Relaxed surfaces of LiCa4B3N6 (Im-3m)

Miller indices refer to the conventional cell with roughly a = 7.1 Å. A slab's termination, or an adsorbate's site, needn't be the most stable one. Unless it was free, the lattice is the bulk crystal's, which may come from another functional.

A (110) slab with BCa2LiN2 beyond the crystal's formula (B7Ca10Li3N14, net moment 1.9 μB), relaxed in r2SCAN+rVV10:
34
Lattice="6.1159 0 0 -2.0386 5.7662 0 0 0 25.0073" pbc="T T F"
Ca 3.058 0 7.455
Ca -1.019 2.883 7.455
B 2.039 2.883 7.54
N 1.263 1.786 7.62
N 2.814 3.98 7.62
Li 0 0 7.753
N 4.806 0.926 8.968
N -0.729 4.84 8.968
B 4.072 1.445 9.956
Ca 1.036 1.466 10.007
B 0.005 4.321 9.956
Ca 3.041 4.3 10.007
N 3.336 1.966 10.938
N 0.741 3.801 10.938
B 0 0 12.504
Ca 3.058 0 12.504
N 0.77 1.089 12.504
Ca -1.019 2.883 12.504
Li 2.039 2.883 12.504
N 3.307 4.677 12.504
N 3.336 1.966 14.07
N 0.741 3.801 14.07
Ca 1.036 1.466 15.001
Ca 3.041 4.3 15.001
B 4.072 1.445 15.051
B 0.005 4.321 15.051
N 4.806 0.926 16.039
N -0.729 4.84 16.039
Li 0 0 17.255
N 1.263 1.786 17.388
N 2.814 3.98 17.388
B 2.039 2.883 17.468
Ca 3.058 0 17.552
Ca -1.019 2.883 17.552

A (110) slab with Ca2 beyond the crystal's formula (B12Ca18Li4N24), relaxed in r2SCAN+rVV10:
58
Lattice="6.1159 0 0 -2.0386 11.5323 0 0 0 25.0073" pbc="T T F"
Ca 3.029 0.181 7.539
B -2.018 11.443 7.55
Ca 0.281 2.988 7.569
Ca 3.376 8.537 7.554
N -1.147 10.426 7.566
N 5.265 0.924 7.661
Li 0.034 8.832 7.818
N 2.271 2.166 8.698
N 1.537 9.534 8.791
N -1.12 7.942 9.191
N 5.176 3.61 9.38
B 1.823 1.568 9.808
Ca 3.015 4.371 9.897
B 2.136 10.061 9.866
B 4.176 7.279 10.012
Ca 5.034 1.384 10.077
B -0.079 4.289 10.132
Ca 1.035 7.138 10.051
Ca -1 10.178 10.077
N 1.35 0.961 10.909
N 3.364 6.682 10.89
N 2.759 10.581 10.927
N 0.766 4.904 10.96
Li 0 0 12.504
Ca 3.058 0 12.504
N 4.823 1.76 12.514
Ca 1.026 2.909 12.497
B 4.062 2.86 12.5
N 3.293 3.949 12.497
Ca -1.019 5.766 12.504
Li 2.039 5.766 12.504
N 0.784 7.584 12.511
Ca 3.051 8.623 12.511
B 0.016 8.672 12.507
N -0.746 9.772 12.493
N 3.312 6.628 14.047
N 1.318 0.951 14.08
N 0.713 4.85 14.117
N 2.727 10.571 14.098
Ca 5.078 1.354 14.93
B 4.157 7.243 14.875
Ca -0.956 10.148 14.93
B -0.098 4.253 14.995
Ca 3.042 4.395 14.957
B 1.941 1.472 15.141
Ca 1.062 7.161 15.111
B 2.254 9.965 15.199
N -1.099 7.923 15.628
N 5.197 3.59 15.816
N 2.54 1.998 16.216
N 1.806 9.366 16.309
Li 4.043 2.7 17.189
N -1.188 10.608 17.347
N 5.224 1.107 17.441
Ca 3.796 8.545 17.438
B 6.096 0.089 17.458
Ca 0.701 2.995 17.453
Ca 1.048 11.351 17.469

A (110) slab with Li2 beyond the crystal's formula (B12Ca16Li6N24, net moment 2 μB), relaxed in r2SCAN+rVV10:
58
Lattice="6.1159 0 0 -2.0386 11.5323 0 0 0 25.0073" pbc="T T F"
N 5.123 0.84 7.549
B 4.022 11.441 7.5
Ca 2.935 0.136 7.606
Ca 3.328 8.682 7.608
N -1.191 10.436 7.597
Li 4.482 2.689 7.8
Li -0.021 8.848 7.857
N 1.462 9.492 8.878
N 2.848 2.004 9.026
N -1.16 7.909 9.154
N 5.151 3.712 9.272
B 2.11 10.047 9.912
Ca 5.155 1.428 9.995
B 2.06 1.491 9.962
B -0.085 4.318 10.039
Ca 3.016 4.301 10.026
B 4.149 7.253 9.993
Ca 1.013 7.145 10.101
Ca -1.02 10.175 10.11
N 1.312 0.938 10.934
N 0.76 4.894 10.923
N 3.343 6.676 10.889
N 2.773 10.578 10.935
Li 0 0 12.504
Ca 3.058 0 12.504
N 4.832 1.775 12.502
Ca 0.999 2.901 12.476
B 4.065 2.864 12.495
N 3.293 3.953 12.51
Ca -1.019 5.766 12.504
Li 2.039 5.766 12.504
N 0.785 7.579 12.497
Ca 3.078 8.631 12.531
B 0.012 8.668 12.512
N -0.755 9.758 12.505
N 1.304 0.955 14.072
N 0.734 4.856 14.118
N 3.318 6.639 14.084
N 2.765 10.595 14.073
Ca 5.097 1.357 14.897
Ca 3.065 4.388 14.907
B -0.072 4.279 15.014
Ca 1.061 7.232 14.982
B 4.162 7.215 14.968
B 2.018 10.041 15.045
Ca -1.078 10.104 15.012
B 1.967 1.486 15.096
N -1.073 7.82 15.736
N 5.237 3.623 15.853
N 1.23 9.529 15.981
N 2.616 2.04 16.13
Li 4.098 2.684 17.15
Li -0.405 8.844 17.207
N 5.268 1.096 17.41
Ca 0.749 2.851 17.4
Ca 1.142 11.396 17.401
B 0.056 0.092 17.508
N -1.046 10.692 17.458

A (110) slab with Ca2Li2 beyond the crystal's formula (B12Ca18Li6N24, net moment 2 μB), relaxed in r2SCAN+rVV10:
60
Lattice="6.1159 0 0 -2.0386 11.5323 0 0 0 25.0073" pbc="T T F"
Ca 3.058 0 7.368
Ca 0.76 2.909 7.501
Ca 3.317 8.624 7.501
B 0 0 7.563
N 5.282 1.049 7.638
N -1.205 10.483 7.638
Li 4.077 2.691 7.787
Li 0 8.841 7.787
N 2.6 2.068 8.89
N 1.477 9.465 8.89
N 5.238 3.621 9.14
N -1.161 7.911 9.14
B 1.96 1.503 9.921
B 2.117 10.029 9.921
B -0.073 4.264 9.986
Ca 3.065 4.411 10.015
Ca 1.012 7.121 10.015
B 4.15 7.268 9.986
Ca 5.065 1.379 10.063
Ca -0.988 10.153 10.063
N 1.305 0.941 10.938
N 0.711 4.847 10.906
N 3.366 6.686 10.906
N 2.773 10.591 10.938
Li 0 0 12.504
Ca 3.058 0 12.504
N 4.808 1.787 12.504
Ca 1.006 2.906 12.504
B 4.051 2.886 12.504
N 3.292 3.984 12.504
Ca -1.019 5.766 12.504
Li 2.039 5.766 12.504
N 0.786 7.548 12.504
B 0.026 8.646 12.504
Ca 3.071 8.626 12.504
N -0.731 9.745 12.504
N 1.305 0.941 14.069
N 0.711 4.847 14.101
N 3.366 6.686 14.101
N 2.773 10.591 14.069
Ca 5.065 1.379 14.944
Ca -0.988 10.153 14.944
B -0.073 4.264 15.021
Ca 3.065 4.411 14.992
Ca 1.012 7.121 14.992
B 4.15 7.268 15.021
B 1.96 1.503 15.087
B 2.117 10.029 15.087
N 5.238 3.621 15.868
N -1.161 7.911 15.868
N 2.6 2.068 16.118
N 1.477 9.465 16.118
Li 4.077 2.691 17.22
Li 0 8.841 17.22
B 0 0 17.444
N 5.282 1.049 17.369
N -1.205 10.483 17.369
Ca 0.76 2.909 17.507
Ca 3.317 8.624 17.507
Ca 3.058 0 17.639

A (110) slab with BCa2Li3N2 beyond the crystal's formula (B16Ca22Li8N32), relaxed in r2SCAN+rVV10:
78
Lattice="7.0621 0 0 0 9.9873 0 0 0 30.0009" pbc="T T F"
Ca 5.297 2.497 7.465
Li 3.594 5.176 7.848
Li 7 9.805 7.848
N 6.821 1.485 8.877
N 3.772 3.509 8.877
N 3.478 6.316 9.326
N 0.053 8.665 9.326
B 6.98 2.404 9.836
B 3.613 2.59 9.836
B 3.486 7.427 10.041
B 0.045 7.554 10.041
Ca 1.8 0.075 10.099
Ca 1.731 4.919 10.099
Ca 5.346 5.029 10.124
Ca 5.247 9.952 10.124
N 3.512 1.717 10.854
N 0.019 3.277 10.854
N 0.026 6.513 10.897
N 3.505 8.468 10.897
Ca 1.766 7.49 12.447
N 1.33 0.025 12.521
N 5.726 0.002 12.531
B 7.06 0.012 12.519
Ca 1.766 2.497 12.491
Ca 5.297 2.497 12.475
N 2.201 4.969 12.521
B 3.534 4.982 12.519
N 4.867 4.991 12.531
Ca 5.297 7.49 12.475
Li 0.011 5.026 12.583
Li 3.52 9.955 12.583
N 0.004 6.563 14.047
N 3.527 8.418 14.047
N 3.534 1.554 14.053
N 7.059 3.44 14.053
Ca 1.766 0 15
Ca 5.297 0 15
B 0.001 2.505 15.003
B 3.53 2.489 15.003
Ca 1.766 4.994 15
Ca 5.297 4.994 15
B 0.001 7.498 14.997
B 3.53 7.483 14.997
N 3.534 6.548 15.948
N 7.059 8.433 15.948
N 0.004 1.57 15.954
N 3.527 3.424 15.954
Li 0.011 0.033 17.418
Li 3.52 4.961 17.418
Ca 5.297 2.497 17.525
N 1.33 5.019 17.48
N 5.726 4.996 17.47
B 7.06 5.005 17.482
Ca 1.766 7.49 17.51
Ca 5.297 7.49 17.526
N 2.201 9.962 17.48
B 3.534 9.976 17.482
N 4.867 9.985 17.47
Ca 1.766 2.497 17.554
N 0.026 1.519 19.104
N 3.505 3.475 19.104
N 3.512 6.711 19.147
N 0.019 8.27 19.147
Ca 5.346 0.035 19.877
Ca 5.247 4.958 19.877
Ca 1.8 5.069 19.902
Ca 1.731 9.912 19.902
B 3.486 2.433 19.96
B 0.045 2.56 19.96
B 6.98 7.397 20.165
B 3.613 7.584 20.165
N 3.478 1.323 20.675
N 0.053 3.671 20.675
N 6.821 6.478 21.123
N 3.772 8.503 21.123
Li 3.594 0.182 22.153
Li 7 4.812 22.153
Ca 5.297 7.49 22.536

A (110) slab with B6Ca10N12 beyond the crystal's formula (B18Ca26Li4N36, net moment 1.9 μB), relaxed in r2SCAN+rVV10:
84
Lattice="6.1159 0 0 -2.0386 11.5323 0 0 0 30.0009" pbc="T T F"
N 5.004 1.905 7.636
Ca 1.035 2.875 7.618
B 4.091 2.881 7.58
N 3.18 3.857 7.643
Ca 4.396 5.812 7.599
Ca 1.765 11.475 7.583
N 1.83 0.719 8.679
N 0.257 5.026 8.705
N 3.138 6.495 9.362
N 2.999 10.81 9.367
B 2.249 1.321 9.794
B -0.201 4.435 9.812
Ca 0.98 7.201 9.973
Ca -0.961 10.096 9.966
Ca 5.14 1.524 10.099
Ca 2.994 4.254 10.095
B 4.001 7.177 10.11
B 2.134 10.124 10.109
N 2.691 1.933 10.907
N -0.678 3.838 10.917
N -1.26 7.798 10.92
N 1.277 9.5 10.915
B 0.004 0.022 12.499
N 5.347 1.11 12.525
Ca 1.019 2.884 12.524
N 2.804 4.654 12.537
B 2.035 5.745 12.512
Ca -1.016 5.773 12.495
N 1.26 6.829 12.497
Li 0.008 8.643 12.466
Ca 3.061 8.647 12.474
N -1.256 10.473 12.486
Ca 1.016 11.526 12.482
Li 4.073 2.895 12.616
N 1.279 9.545 14.043
N 2.814 1.976 14.059
N 5.339 3.789 14.068
N -1.278 7.754 14.051
B 2.039 1.442 15
Ca 5.097 1.442 15
B -0.009 4.33 15.013
Ca 3.051 4.333 15.036
Ca 1.019 7.208 15
B 4.077 7.208 15
Ca -1.012 10.082 14.965
B 2.048 10.086 14.988
N 1.263 0.907 15.942
N 3.316 6.662 15.95
N 2.815 10.626 15.933
N 0.76 4.87 15.958
Li -2.034 11.52 17.385
N 4.846 1.773 17.476
Ca 1.023 2.89 17.519
B 4.073 2.861 17.501
N 3.295 3.942 17.515
Li 2.031 5.772 17.535
Ca 5.094 5.768 17.527
N 0.778 7.587 17.504
Ca 3.055 8.642 17.506
B 0.004 8.671 17.489
N -0.765 9.761 17.464
Ca 1.02 11.531 17.477
N 1.386 0.95 19.093
N 0.762 4.916 19.086
N 3.299 6.617 19.081
N 2.717 10.578 19.083
Ca 5.053 1.36 19.902
B -0.096 4.291 19.892
B 4.154 7.238 19.891
Ca -0.955 10.161 19.905
Ca 3 4.319 20.035
Ca 1.059 7.214 20.028
B 1.829 1.562 20.207
B 2.24 9.98 20.189
N 5.156 3.605 20.634
N -1.099 7.921 20.639
N 2.247 2.164 21.322
N 1.781 9.39 21.296
Ca 3.042 0.008 22.383
B 6.102 0.002 22.421
N 5.189 0.978 22.365
Ca 0.274 2.941 22.418
Ca 3.759 8.604 22.402
N -1.141 10.558 22.358

A (110) slab with B2Ca2Li2N4 beyond the crystal's formula (B14Ca18Li6N28), relaxed in r2SCAN+rVV10:
66
Lattice="6.1159 0 0 -2.0386 11.5323 0 0 0 25.0073" pbc="T T F"
B 0 0 7.416
Ca 3.058 0 7.506
N 5.271 1.048 7.483
B 2.039 5.766 7.511
N -1.194 10.484 7.483
N 2.433 4.488 7.604
N 1.644 7.044 7.604
Ca 0.749 2.956 7.662
Ca 3.328 8.576 7.662
Li 3.836 3.078 7.821
Li 0.241 8.454 7.821
N 2.637 1.855 8.866
N 1.44 9.677 8.866
N 5.21 3.607 9.208
N -1.132 7.926 9.208
B 1.952 1.412 9.92
B 2.126 10.12 9.92
Ca 5.023 1.376 10.029
B -0.103 4.265 10.042
Ca 3.016 4.431 9.982
Ca 1.061 7.101 9.982
B 4.18 7.267 10.042
Ca -0.946 10.157 10.029
N 0.711 4.857 10.921
N 3.367 6.675 10.921
N 1.27 0.939 10.96
N 2.807 10.593 10.96
Li 0 0 12.504
Ca 3.058 0 12.504
N 4.783 1.779 12.504
Ca 0.988 2.9 12.504
B 4.027 2.882 12.504
N 3.268 3.977 12.504
Ca -1.019 5.766 12.504
Li 2.039 5.766 12.504
N 0.81 7.556 12.504
B 0.051 8.65 12.504
Ca 3.09 8.633 12.504
N -0.706 9.753 12.504
N 1.27 0.939 14.048
N 2.807 10.593 14.048
N 0.711 4.857 14.087
N 3.367 6.675 14.087
Ca 5.023 1.376 14.979
B -0.103 4.265 14.966
Ca 3.016 4.431 15.025
Ca 1.061 7.101 15.025
B 4.18 7.267 14.966
Ca -0.946 10.157 14.979
B 1.952 1.412 15.087
B 2.126 10.12 15.087
N 5.21 3.607 15.799
N -1.132 7.926 15.799
N 2.637 1.855 16.141
N 1.44 9.677 16.141
Li 3.836 3.078 17.186
Li 0.241 8.454 17.186
Ca 0.749 2.956 17.346
Ca 3.328 8.576 17.346
N 2.433 4.488 17.403
N 1.644 7.044 17.403
Ca 3.058 0 17.501
N 5.271 1.048 17.524
B 2.039 5.766 17.497
N -1.194 10.484 17.524
B 0 0 17.592
